Relaxed structures: P-3m1 HfSe2(0001) on Cmcm BaZnOS(110)

10 cells of HfSe2(0001) on 3 of BaZnOS(110), with [1-100] along [1-10]; the film is strained by +3.2% and −2.6% in the plane and −0.1% along its normal. The learned potential PET-MAD placed the film on the substrate, for up to three pairs of terminations. DFT then relaxed up to 6 Å on each side of the interface, with the rest of the substrate held and the rest of the film rigid, and the same atoms of each slab alone.

The interface (30 Ba, 40 Hf, 30 O, 30 S, 80 Se and 30 Zn atoms), relaxed in r2SCAN+rVV10:
240
Lattice="0 6.7132 0 -18.283 0 0 0 0 56" pbc="T T F"
S -16.76 3.465 7.114
S -10.666 3.465 7.114
S -4.572 3.465 7.114
Ba -13.713 2.953 7.695
Ba -7.618 2.953 7.695
Ba -1.524 2.953 7.695
Ba -16.76 0.067 8.358
Ba -10.665 0.067 8.358
Ba -4.571 0.067 8.358
S -13.714 6.024 8.447
S -7.619 6.024 8.447
S -1.525 6.024 8.447
Zn -16.76 3.237 9.377
Zn -10.666 3.237 9.377
Zn -4.571 3.237 9.377
O -15.222 2.078 9.858
O -12.211 2.082 9.86
O -9.127 2.078 9.858
O -6.116 2.082 9.86
O -3.033 2.078 9.858
O -0.022 2.082 9.86
Zn -13.713 0.824 10.182
Zn -7.619 0.824 10.182
Zn -1.525 0.824 10.182
S -16.759 5.017 10.933
S -10.665 5.017 10.933
S -4.571 5.017 10.933
Ba -13.712 3.988 11.307
Ba -7.618 3.988 11.307
Ba -1.523 3.988 11.307
Ba -16.761 1.367 12.085
Ba -10.666 1.367 12.085
Ba -4.572 1.367 12.085
S -13.714 0.287 12.435
S -7.62 0.287 12.435
S -1.526 0.287 12.435
Zn -16.759 4.467 13.2
Zn -10.665 4.467 13.2
Zn -4.571 4.467 13.2
O -15.236 3.259 13.57
O -12.189 3.259 13.57
O -9.142 3.259 13.57
O -6.094 3.259 13.57
O -3.047 3.259 13.57
O 0 3.259 13.57
Zn -13.712 2.05 13.94
Zn -7.618 2.05 13.94
Zn -1.524 2.05 13.94
S -16.759 6.209 14.722
S -10.665 6.209 14.722
S -4.571 6.209 14.722
Ba -13.712 5.146 15.048
Ba -7.618 5.146 15.048
Ba -1.524 5.146 15.048
Ba -16.759 2.523 15.851
Ba -10.665 2.523 15.851
Ba -4.571 2.523 15.851
S -13.712 1.46 16.177
S -7.618 1.46 16.177
S -1.524 1.46 16.177
Zn -16.759 5.619 16.959
Zn -10.665 5.619 16.959
Zn -4.571 5.619 16.959
O -15.236 4.41 17.329
O -12.189 4.41 17.329
O -9.142 4.41 17.329
O -6.094 4.41 17.329
O -3.047 4.41 17.329
O 0 4.41 17.329
Zn -13.712 3.202 17.7
Zn -7.618 3.202 17.7
Zn -1.524 3.202 17.7
S -16.759 0.647 18.482
S -10.665 0.647 18.482
S -4.571 0.647 18.482
Ba -13.712 6.297 18.808
Ba -7.618 6.297 18.808
Ba -1.524 6.297 18.808
Ba -16.759 3.675 19.611
Ba -10.665 3.675 19.611
Ba -4.571 3.675 19.611
S -13.712 2.611 19.936
S -7.618 2.611 19.936
S -1.524 2.611 19.936
Zn -16.759 0.028 20.744
Zn -10.664 0.008 20.739
Zn -4.571 0.01 20.74
O -18.274 5.525 21.073
O -15.243 5.525 21.071
O -12.178 5.514 21.083
O -9.149 5.511 21.069
O -6.085 5.511 21.069
O -3.056 5.515 21.083
Zn -7.617 4.346 21.519
Zn -13.716 4.359 21.524
Zn -1.518 4.36 21.525
S -16.758 1.839 22.204
S -10.666 1.808 22.208
S -4.567 1.809 22.209
Ba -13.712 0.82 22.516
Ba -7.617 0.786 22.511
Ba -1.521 0.822 22.517
Ba -16.759 4.717 23.361
Ba -10.671 4.667 23.376
Ba -4.562 4.67 23.375
S -7.617 3.609 23.739
S -13.71 3.646 23.767
S -1.524 3.649 23.769
Zn -10.657 0.882 24.31
Zn -4.577 0.884 24.314
Zn -16.756 0.955 24.355
O -18.28 6.602 24.433
O -15.236 6.598 24.43
O -9.151 6.519 24.461
O -6.082 6.519 24.457
O -12.19 6.571 24.542
O -3.042 6.575 24.543
Zn -7.616 5.547 24.935
Zn -13.733 5.592 24.946
Zn -1.499 5.596 24.947
Se -16.73 1.65 27.174
Se -13.062 1.642 27.218
Se -9.41 1.649 27.248
Se -5.767 1.649 27.246
Se -2.116 1.641 27.216
Se -14.881 4.984 27.244
Se -11.221 4.968 27.248
Se -3.957 4.968 27.247
Se -0.296 4.984 27.239
Se -7.589 4.982 27.354
Hf -14.883 0.517 28.771
Hf -11.248 0.482 28.786
Hf -7.589 0.528 28.839
Hf -3.929 0.482 28.785
Hf -0.294 0.515 28.769
Hf -16.732 3.844 28.778
Hf -13.054 3.822 28.806
Hf -2.123 3.821 28.803
Hf -9.447 3.829 28.866
Hf -5.73 3.83 28.865
Se -14.922 2.696 30.335
Se -0.257 2.695 30.334
Se -16.731 6.064 30.293
Se -13.084 6.055 30.33
Se -2.093 6.054 30.328
Se -11.266 2.672 30.386
Se -7.588 2.701 30.398
Se -3.911 2.672 30.384
Se -9.427 6.068 30.365
Se -5.75 6.068 30.364
Se -16.731 1.531 33.441
Se -13.074 1.531 33.441
Se -9.417 1.531 33.441
Se -5.761 1.531 33.441
Se -2.104 1.531 33.441
Se -14.902 4.888 33.441
Se -11.246 4.888 33.441
Se -7.589 4.888 33.441
Se -3.932 4.888 33.441
Se -0.276 4.888 33.441
Hf -14.903 0.388 34.991
Hf -11.246 0.388 34.991
Hf -7.589 0.388 34.991
Hf -3.933 0.388 34.991
Hf -0.276 0.388 34.991
Hf -16.731 3.744 34.991
Hf -13.074 3.744 34.991
Hf -9.418 3.744 34.991
Hf -5.761 3.744 34.991
Hf -2.104 3.744 34.991
Se -14.902 2.602 36.542
Se -11.246 2.602 36.542
Se -7.589 2.602 36.542
Se -3.933 2.602 36.542
Se -0.276 2.602 36.542
Se -16.731 5.958 36.542
Se -13.074 5.958 36.542
Se -9.418 5.958 36.542
Se -5.761 5.958 36.542
Se -2.104 5.958 36.542
Se -16.731 1.531 39.624
Se -13.074 1.531 39.624
Se -9.417 1.531 39.624
Se -5.761 1.531 39.624
Se -2.104 1.531 39.624
Se -14.902 4.888 39.624
Se -11.246 4.888 39.624
Se -7.589 4.888 39.624
Se -3.932 4.888 39.624
Se -0.276 4.888 39.624
Hf -14.903 0.388 41.175
Hf -11.246 0.388 41.175
Hf -7.589 0.388 41.175
Hf -3.933 0.388 41.175
Hf -0.276 0.388 41.175
Hf -16.731 3.744 41.175
Hf -13.074 3.744 41.175
Hf -9.418 3.744 41.175
Hf -5.761 3.744 41.175
Hf -2.104 3.744 41.175
Se -14.902 2.602 42.726
Se -11.246 2.602 42.726
Se -7.589 2.602 42.726
Se -3.933 2.602 42.726
Se -0.276 2.602 42.726
Se -16.731 5.958 42.726
Se -13.074 5.958 42.726
Se -9.418 5.958 42.726
Se -5.761 5.958 42.726
Se -2.104 5.958 42.726
Se -16.735 1.453 45.812
Se -13.078 1.453 45.812
Se -9.421 1.453 45.812
Se -5.765 1.453 45.812
Se -2.108 1.453 45.812
Se -14.906 4.81 45.812
Se -11.25 4.81 45.812
Se -7.593 4.81 45.812
Se -3.936 4.81 45.812
Se -0.28 4.81 45.812
Hf -14.908 0.312 47.36
Hf -11.252 0.312 47.36
Hf -7.595 0.312 47.36
Hf -3.939 0.312 47.36
Hf -0.282 0.312 47.36
Hf -16.737 3.669 47.36
Hf -13.08 3.669 47.36
Hf -9.423 3.669 47.36
Hf -5.767 3.669 47.36
Hf -2.11 3.669 47.36
Se -14.904 2.51 48.908
Se -11.247 2.51 48.908
Se -7.59 2.51 48.908
Se -3.934 2.51 48.908
Se -0.277 2.51 48.908
Se -16.732 5.867 48.908
Se -13.075 5.867 48.908
Se -9.419 5.867 48.908
Se -5.762 5.867 48.908
Se -2.106 5.867 48.908

The strained slab of P-3m1 HfSe2(0001) alone (40 Hf and 80 Se atoms), relaxed in r2SCAN+rVV10:
120
Lattice="0 6.7132 0 -18.283 0 0 0 0 35.84" pbc="T T F"
Se -16.729 1.601 7.084
Se -13.072 1.602 7.084
Se -9.415 1.601 7.085
Se -5.758 1.602 7.085
Se -2.102 1.602 7.084
Se -14.9 4.958 7.084
Se -11.243 4.958 7.084
Se -7.586 4.958 7.085
Se -3.93 4.958 7.084
Se -0.273 4.958 7.084
Hf -14.9 0.453 8.638
Hf -11.243 0.454 8.638
Hf -7.586 0.453 8.639
Hf -3.93 0.453 8.638
Hf -0.274 0.454 8.638
Hf -16.729 3.81 8.638
Hf -13.072 3.81 8.638
Hf -9.415 3.81 8.638
Hf -5.759 3.81 8.639
Hf -2.102 3.81 8.638
Se -14.9 2.667 10.192
Se -11.243 2.668 10.192
Se -7.586 2.668 10.193
Se -3.929 2.667 10.192
Se -0.273 2.667 10.192
Se -16.729 6.024 10.192
Se -13.072 6.024 10.192
Se -9.415 6.024 10.192
Se -5.758 6.024 10.193
Se -2.102 6.024 10.192
Se -16.73 1.512 13.287
Se -13.073 1.512 13.287
Se -9.416 1.512 13.287
Se -5.76 1.512 13.287
Se -2.103 1.512 13.287
Se -14.901 4.868 13.287
Se -11.245 4.868 13.287
Se -7.588 4.868 13.287
Se -3.932 4.868 13.287
Se -0.275 4.868 13.287
Hf -14.902 0.368 14.838
Hf -11.245 0.368 14.838
Hf -7.588 0.368 14.838
Hf -3.932 0.368 14.838
Hf -0.275 0.368 14.838
Hf -16.73 3.725 14.838
Hf -13.073 3.725 14.838
Hf -9.417 3.725 14.838
Hf -5.76 3.725 14.838
Hf -2.103 3.725 14.838
Se -14.901 2.583 16.389
Se -11.245 2.583 16.389
Se -7.588 2.583 16.389
Se -3.932 2.583 16.389
Se -0.275 2.583 16.389
Se -16.73 5.939 16.389
Se -13.073 5.939 16.389
Se -9.416 5.939 16.389
Se -5.76 5.939 16.389
Se -2.103 5.939 16.389
Se -16.73 1.512 19.47
Se -13.073 1.512 19.47
Se -9.416 1.512 19.47
Se -5.76 1.512 19.47
Se -2.103 1.512 19.47
Se -14.901 4.868 19.47
Se -11.245 4.868 19.47
Se -7.588 4.868 19.47
Se -3.932 4.868 19.47
Se -0.275 4.868 19.47
Hf -14.902 0.368 21.021
Hf -11.245 0.368 21.021
Hf -7.588 0.368 21.021
Hf -3.932 0.368 21.021
Hf -0.275 0.368 21.021
Hf -16.73 3.725 21.021
Hf -13.073 3.725 21.021
Hf -9.417 3.725 21.021
Hf -5.76 3.725 21.021
Hf -2.103 3.725 21.021
Se -14.901 2.583 22.572
Se -11.245 2.583 22.572
Se -7.588 2.583 22.572
Se -3.932 2.583 22.572
Se -0.275 2.583 22.572
Se -16.73 5.939 22.572
Se -13.073 5.939 22.572
Se -9.416 5.939 22.572
Se -5.76 5.939 22.572
Se -2.103 5.939 22.572
Se -16.734 1.434 25.659
Se -13.077 1.434 25.659
Se -9.42 1.434 25.659
Se -5.764 1.434 25.659
Se -2.107 1.434 25.659
Se -14.905 4.79 25.659
Se -11.249 4.79 25.659
Se -7.592 4.79 25.659
Se -3.935 4.79 25.659
Se -0.279 4.79 25.659
Hf -14.907 0.293 27.206
Hf -11.251 0.293 27.206
Hf -7.594 0.293 27.206
Hf -3.938 0.293 27.206
Hf -0.281 0.293 27.206
Hf -16.736 3.649 27.206
Hf -13.079 3.649 27.206
Hf -9.422 3.649 27.206
Hf -5.766 3.649 27.206
Hf -2.109 3.649 27.206
Se -14.903 2.491 28.754
Se -11.246 2.491 28.754
Se -7.589 2.491 28.754
Se -3.933 2.491 28.754
Se -0.276 2.491 28.754
Se -16.731 5.847 28.754
Se -13.074 5.847 28.754
Se -9.418 5.847 28.754
Se -5.761 5.847 28.754
Se -2.104 5.847 28.754

The interface (30 Ba, 40 Hf, 30 O, 30 S, 80 Se and 30 Zn atoms), relaxed in r2SCAN+rVV10:
240
Lattice="0 6.7132 0 -18.283 0 0 0 0 56" pbc="T T F"
Zn -16.76 2.069 6.967
Zn -10.665 2.069 6.967
Zn -4.571 2.069 6.967
O -15.213 1.114 7.329
O -12.207 1.108 7.332
O -9.119 1.114 7.329
O -6.113 1.108 7.332
O -3.025 1.114 7.329
O -0.018 1.108 7.332
Zn -13.713 0.054 7.567
Zn -7.619 0.054 7.567
Zn -1.524 0.054 7.567
S -16.761 4.039 8.057
S -10.666 4.039 8.057
S -4.572 4.039 8.057
Ba -13.712 2.984 8.484
Ba -7.618 2.984 8.484
Ba -1.523 2.984 8.484
Ba -16.76 0.135 9.337
Ba -10.666 0.135 9.337
Ba -4.572 0.135 9.337
S -13.716 5.845 9.657
S -7.622 5.845 9.657
S -1.527 5.845 9.657
Zn -16.759 3.32 10.317
Zn -10.665 3.32 10.317
Zn -4.571 3.32 10.317
O -15.229 2.145 10.753
O -12.195 2.144 10.754
O -9.134 2.145 10.753
O -6.101 2.144 10.754
O -3.04 2.145 10.753
O -0.007 2.144 10.754
Zn -13.713 0.936 11.114
Zn -7.618 0.936 11.114
Zn -1.524 0.936 11.114
S -16.759 5.057 11.911
S -10.665 5.057 11.911
S -4.571 5.057 11.911
Ba -13.712 3.994 12.237
Ba -7.618 3.994 12.237
Ba -1.524 3.994 12.237
Ba -16.759 1.372 13.04
Ba -10.665 1.372 13.04
Ba -4.571 1.372 13.04
S -13.712 0.308 13.366
S -7.618 0.308 13.366
S -1.524 0.308 13.366
Zn -16.759 4.467 14.148
Zn -10.665 4.467 14.148
Zn -4.571 4.467 14.148
O -15.236 3.259 14.518
O -12.189 3.259 14.518
O -9.142 3.259 14.518
O -6.094 3.259 14.518
O -3.047 3.259 14.518
O 0 3.259 14.518
Zn -13.712 2.05 14.888
Zn -7.618 2.05 14.888
Zn -1.524 2.05 14.888
S -16.759 6.209 15.671
S -10.665 6.209 15.671
S -4.571 6.209 15.671
Ba -13.712 5.146 15.996
Ba -7.618 5.146 15.996
Ba -1.524 5.146 15.996
Ba -16.759 2.523 16.799
Ba -10.665 2.523 16.799
Ba -4.571 2.523 16.799
S -13.712 1.46 17.125
S -7.618 1.46 17.125
S -1.524 1.46 17.125
Zn -16.759 5.619 17.908
Zn -10.665 5.619 17.908
Zn -4.571 5.619 17.908
O -15.236 4.41 18.278
O -12.189 4.41 18.278
O -9.142 4.41 18.278
O -6.094 4.41 18.278
O -3.047 4.41 18.278
O 0 4.41 18.278
Zn -13.712 3.202 18.648
Zn -7.618 3.202 18.648
Zn -1.524 3.202 18.648
S -16.759 0.67 19.406
S -10.665 0.672 19.407
S -4.571 0.67 19.406
Ba -13.713 6.313 19.75
Ba -7.617 6.313 19.75
Ba -1.524 6.309 19.755
Ba -16.759 3.671 20.553
Ba -10.665 3.677 20.562
Ba -4.571 3.67 20.553
S -13.709 2.624 20.9
S -7.621 2.624 20.9
S -1.524 2.624 20.896
Zn -16.758 0.122 21.665
Zn -10.665 0.134 21.667
Zn -4.572 0.121 21.664
O -18.261 5.582 21.979
O -15.259 5.575 21.969
O -12.17 5.594 21.982
O -9.162 5.593 21.981
O -6.071 5.574 21.968
O -3.068 5.582 21.979
Zn -13.711 4.429 22.386
Zn -7.62 4.43 22.387
Zn -1.524 4.426 22.397
S -16.753 1.647 23.384
S -4.577 1.646 23.384
S -10.666 1.665 23.384
Ba -13.71 0.896 23.546
Ba -7.621 0.9 23.547
Ba -1.524 0.908 23.541
Ba -16.777 4.713 24.181
Ba -4.554 4.713 24.18
Ba -10.665 4.757 24.211
S -1.524 4.084 24.62
S -13.708 4.158 24.625
S -7.623 4.156 24.625
Se -17.966 2.94 27.386
Se -14.309 2.928 27.42
Se -10.653 2.936 27.374
Se -6.998 2.928 27.42
Se -3.341 2.94 27.387
Se -16.13 6.303 27.365
Se -12.483 6.303 27.362
Se -8.824 6.303 27.362
Se -5.176 6.303 27.366
Se -1.512 6.306 27.373
Hf -12.49 1.804 28.947
Hf -8.817 1.804 28.947
Hf -1.512 1.806 28.937
Hf -14.304 5.132 28.95
Hf -7.003 5.133 28.949
Hf -17.97 5.159 28.942
Hf -10.653 5.175 28.933
Hf -3.336 5.159 28.942
Hf -16.129 1.808 28.959
Hf -5.177 1.808 28.959
Se -17.967 0.646 30.493
Se -14.308 0.617 30.494
Se -6.999 0.618 30.494
Se -3.34 0.645 30.493
Se -10.653 0.652 30.498
Se -16.148 4.018 30.494
Se -12.466 4.014 30.488
Se -8.841 4.015 30.488
Se -5.16 4.018 30.494
Se -1.512 4.015 30.485
Se -17.966 2.85 33.573
Se -14.309 2.85 33.573
Se -10.653 2.85 33.573
Se -6.996 2.85 33.573
Se -3.34 2.85 33.573
Se -16.138 6.206 33.573
Se -12.481 6.206 33.573
Se -8.825 6.206 33.573
Se -5.168 6.206 33.573
Se -1.511 6.206 33.573
Hf -16.138 1.706 35.124
Hf -12.482 1.706 35.124
Hf -8.825 1.706 35.124
Hf -5.168 1.706 35.124
Hf -1.512 1.706 35.124
Hf -17.966 5.063 35.124
Hf -14.31 5.063 35.124
Hf -10.653 5.063 35.124
Hf -6.997 5.063 35.124
Hf -3.34 5.063 35.124
Se -17.966 0.564 36.675
Se -14.31 0.564 36.675
Se -10.653 0.564 36.675
Se -6.996 0.564 36.675
Se -3.34 0.564 36.675
Se -16.138 3.921 36.675
Se -12.481 3.921 36.675
Se -8.825 3.921 36.675
Se -5.168 3.921 36.675
Se -1.511 3.921 36.675
Se -17.966 2.85 39.756
Se -14.309 2.85 39.756
Se -10.653 2.85 39.756
Se -6.996 2.85 39.756
Se -3.34 2.85 39.756
Se -16.138 6.206 39.756
Se -12.481 6.206 39.756
Se -8.825 6.206 39.756
Se -5.168 6.206 39.756
Se -1.511 6.206 39.756
Hf -16.138 1.706 41.307
Hf -12.482 1.706 41.307
Hf -8.825 1.706 41.307
Hf -5.168 1.706 41.307
Hf -1.512 1.706 41.307
Hf -17.966 5.063 41.307
Hf -14.31 5.063 41.307
Hf -10.653 5.063 41.307
Hf -6.997 5.063 41.307
Hf -3.34 5.063 41.307
Se -17.966 0.564 42.858
Se -14.31 0.564 42.858
Se -10.653 0.564 42.858
Se -6.996 0.564 42.858
Se -3.34 0.564 42.858
Se -16.138 3.921 42.858
Se -12.481 3.921 42.858
Se -8.825 3.921 42.858
Se -5.168 3.921 42.858
Se -1.511 3.921 42.858
Se -17.97 2.772 45.944
Se -14.313 2.772 45.944
Se -10.657 2.772 45.944
Se -7 2.772 45.944
Se -3.344 2.772 45.944
Se -16.142 6.128 45.944
Se -12.485 6.128 45.944
Se -8.829 6.128 45.944
Se -5.172 6.128 45.944
Se -1.515 6.128 45.944
Hf -16.144 1.631 47.492
Hf -12.487 1.631 47.492
Hf -8.831 1.631 47.492
Hf -5.174 1.631 47.492
Hf -1.518 1.631 47.492
Hf -17.972 4.987 47.492
Hf -14.316 4.987 47.492
Hf -10.659 4.987 47.492
Hf -7.002 4.987 47.492
Hf -3.346 4.987 47.492
Se -17.967 0.472 49.04
Se -14.311 0.472 49.04
Se -10.654 0.472 49.04
Se -6.998 0.472 49.04
Se -3.341 0.472 49.04
Se -16.139 3.829 49.04
Se -12.482 3.829 49.04
Se -8.826 3.829 49.04
Se -5.169 3.829 49.04
Se -1.513 3.829 49.04

The interface (30 Ba, 40 Hf, 30 O, 30 S, 80 Se and 30 Zn atoms), relaxed in r2SCAN+rVV10:
240
Lattice="0 6.7132 0 -18.283 0 0 0 0 56" pbc="T T F"
Ba -16.757 0.262 6.853
Ba -10.663 0.262 6.853
Ba -4.569 0.262 6.853
S -13.714 5.927 6.871
S -7.62 5.927 6.871
S -1.526 5.927 6.871
Zn -16.758 3.242 8.188
Zn -10.664 3.242 8.188
Zn -4.57 3.242 8.188
O -18.199 2.05 8.267
O -15.323 2.047 8.261
O -12.105 2.05 8.267
O -9.228 2.047 8.261
O -6.01 2.05 8.267
O -3.134 2.047 8.261
Zn -13.712 0.891 8.379
Zn -7.617 0.891 8.379
Zn -1.523 0.891 8.379
S -16.759 5.123 9.333
S -10.664 5.123 9.333
S -4.57 5.123 9.333
Ba -13.712 4.001 9.461
Ba -7.618 4.001 9.461
Ba -1.523 4.001 9.461
Ba -16.761 1.305 10.606
Ba -10.666 1.305 10.606
Ba -4.572 1.305 10.606
S -13.715 0.315 10.746
S -7.621 0.315 10.746
S -1.527 0.315 10.746
Zn -16.759 4.447 11.583
Zn -10.665 4.447 11.583
Zn -4.57 4.447 11.583
O -15.236 3.259 11.921
O -12.189 3.259 11.921
O -9.142 3.259 11.921
O -6.094 3.259 11.921
O -3.047 3.259 11.921
O 0 3.259 11.921
Zn -13.712 2.05 12.291
Zn -7.618 2.05 12.291
Zn -1.524 2.05 12.291
S -16.759 6.209 13.074
S -10.665 6.209 13.074
S -4.571 6.209 13.074
Ba -13.712 5.146 13.399
Ba -7.618 5.146 13.399
Ba -1.524 5.146 13.399
Ba -16.759 2.523 14.202
Ba -10.665 2.523 14.202
Ba -4.571 2.523 14.202
S -13.712 1.46 14.528
S -7.618 1.46 14.528
S -1.524 1.46 14.528
Zn -16.759 5.619 15.31
Zn -10.665 5.619 15.31
Zn -4.571 5.619 15.31
O -15.236 4.41 15.681
O -12.189 4.41 15.681
O -9.142 4.41 15.681
O -6.094 4.41 15.681
O -3.047 4.41 15.681
O 0 4.41 15.681
Zn -13.712 3.202 16.051
Zn -7.618 3.202 16.051
Zn -1.524 3.202 16.051
S -16.759 0.647 16.833
S -10.665 0.647 16.833
S -4.571 0.647 16.833
Ba -13.712 6.297 17.159
Ba -7.618 6.297 17.159
Ba -1.524 6.297 17.159
Ba -16.759 3.675 17.962
Ba -10.665 3.675 17.962
Ba -4.571 3.675 17.962
S -13.712 2.611 18.288
S -7.618 2.611 18.288
S -1.524 2.611 18.288
Zn -16.759 0.057 19.07
Zn -10.665 0.057 19.07
Zn -4.571 0.057 19.07
O -15.229 5.556 19.426
O -12.195 5.555 19.427
O -9.133 5.562 19.415
O -6.102 5.561 19.419
O -3.04 5.561 19.42
O -0.009 5.562 19.415
Zn -13.712 4.368 19.8
Zn -7.618 4.377 19.785
Zn -1.524 4.376 19.786
S -16.757 1.786 20.608
S -10.667 1.786 20.608
S -4.57 1.791 20.6
Ba -13.712 0.795 20.78
Ba -7.621 0.802 20.768
Ba -1.52 0.801 20.769
Ba -16.757 4.811 21.883
Ba -10.667 4.812 21.882
Ba -4.57 4.826 21.878
S -7.617 3.703 22.033
S -1.524 3.699 22.034
S -13.712 3.665 22.052
Zn -16.755 1.17 22.979
Zn -10.669 1.173 22.978
Zn -4.57 1.197 22.963
O -15.146 0.037 23.078
O -12.276 0.037 23.078
O -9.05 0.063 23.064
O -6.182 0.068 23.072
O -2.959 0.067 23.073
O -0.09 0.059 23.064
Zn -13.711 5.546 23.199
Zn -7.616 5.579 23.199
Zn -1.525 5.576 23.198
S -16.744 2.893 24.434
S -10.68 2.895 24.433
S -4.569 2.912 24.426
Ba -7.594 1.86 24.518
Ba -1.549 1.853 24.523
Ba -13.709 1.777 24.59
Se -4.524 0.445 27.447
Se -8.2 0.44 27.501
Se -0.846 0.443 27.5
Se -15.506 0.463 27.468
Se -11.827 0.462 27.466
Se -17.324 3.803 27.499
Se -13.666 3.83 27.476
Se -10.006 3.803 27.496
Se -6.367 3.811 27.469
Se -2.68 3.812 27.469
Hf -4.525 2.645 29.005
Hf -15.511 2.678 29.049
Hf -11.821 2.675 29.045
Hf -17.308 5.988 29.049
Hf -10.025 5.989 29.047
Hf -6.338 6.016 29.034
Hf -2.709 6.02 29.033
Hf -13.665 6.055 29.036
Hf -8.195 2.699 29.073
Hf -0.852 2.699 29.073
Se -17.319 1.506 30.595
Se -13.665 1.53 30.588
Se -10.013 1.506 30.593
Se -6.345 1.515 30.577
Se -2.703 1.516 30.577
Se -15.473 4.884 30.596
Se -11.858 4.881 30.593
Se -8.169 4.902 30.608
Se -4.523 4.851 30.568
Se -0.881 4.901 30.608
Se -15.494 0.369 33.673
Se -11.837 0.369 33.673
Se -8.181 0.369 33.673
Se -4.524 0.369 33.673
Se -0.867 0.369 33.673
Se -17.322 3.726 33.673
Se -13.665 3.726 33.673
Se -10.009 3.726 33.673
Se -6.352 3.726 33.673
Se -2.696 3.726 33.673
Hf -15.494 2.582 35.224
Hf -11.837 2.582 35.224
Hf -8.181 2.582 35.224
Hf -4.524 2.582 35.224
Hf -0.868 2.582 35.224
Hf -17.322 5.939 35.224
Hf -13.666 5.939 35.224
Hf -10.009 5.939 35.224
Hf -6.353 5.939 35.224
Hf -2.696 5.939 35.224
Se -17.322 1.44 36.776
Se -13.665 1.44 36.776
Se -10.009 1.44 36.776
Se -6.352 1.44 36.776
Se -2.696 1.44 36.776
Se -15.494 4.797 36.776
Se -11.837 4.797 36.776
Se -8.181 4.797 36.776
Se -4.524 4.797 36.776
Se -0.867 4.797 36.776
Se -15.494 0.369 39.857
Se -11.837 0.369 39.857
Se -8.181 0.369 39.857
Se -4.524 0.369 39.857
Se -0.867 0.369 39.857
Se -17.322 3.726 39.857
Se -13.665 3.726 39.857
Se -10.009 3.726 39.857
Se -6.352 3.726 39.857
Se -2.696 3.726 39.857
Hf -15.494 2.582 41.408
Hf -11.837 2.582 41.408
Hf -8.181 2.582 41.408
Hf -4.524 2.582 41.408
Hf -0.868 2.582 41.408
Hf -17.322 5.939 41.408
Hf -13.666 5.939 41.408
Hf -10.009 5.939 41.408
Hf -6.353 5.939 41.408
Hf -2.696 5.939 41.408
Se -17.322 1.44 42.959
Se -13.665 1.44 42.959
Se -10.009 1.44 42.959
Se -6.352 1.44 42.959
Se -2.696 1.44 42.959
Se -15.494 4.797 42.959
Se -11.837 4.797 42.959
Se -8.181 4.797 42.959
Se -4.524 4.797 42.959
Se -0.867 4.797 42.959
Se -15.498 0.291 46.045
Se -11.841 0.291 46.045
Se -8.184 0.291 46.045
Se -4.528 0.291 46.045
Se -0.871 0.291 46.045
Se -17.326 3.648 46.045
Se -13.669 3.648 46.045
Se -10.013 3.648 46.045
Se -6.356 3.648 46.045
Se -2.7 3.648 46.045
Hf -15.5 2.507 47.593
Hf -11.843 2.507 47.593
Hf -8.187 2.507 47.593
Hf -4.53 2.507 47.593
Hf -0.873 2.507 47.593
Hf -17.328 5.863 47.593
Hf -13.671 5.863 47.593
Hf -10.015 5.863 47.593
Hf -6.358 5.863 47.593
Hf -2.702 5.863 47.593
Se -17.323 1.348 49.141
Se -13.667 1.348 49.141
Se -10.01 1.348 49.141
Se -6.354 1.348 49.141
Se -2.697 1.348 49.141
Se -15.495 4.705 49.141
Se -11.838 4.705 49.141
Se -8.182 4.705 49.141
Se -4.525 4.705 49.141
Se -0.869 4.705 49.141
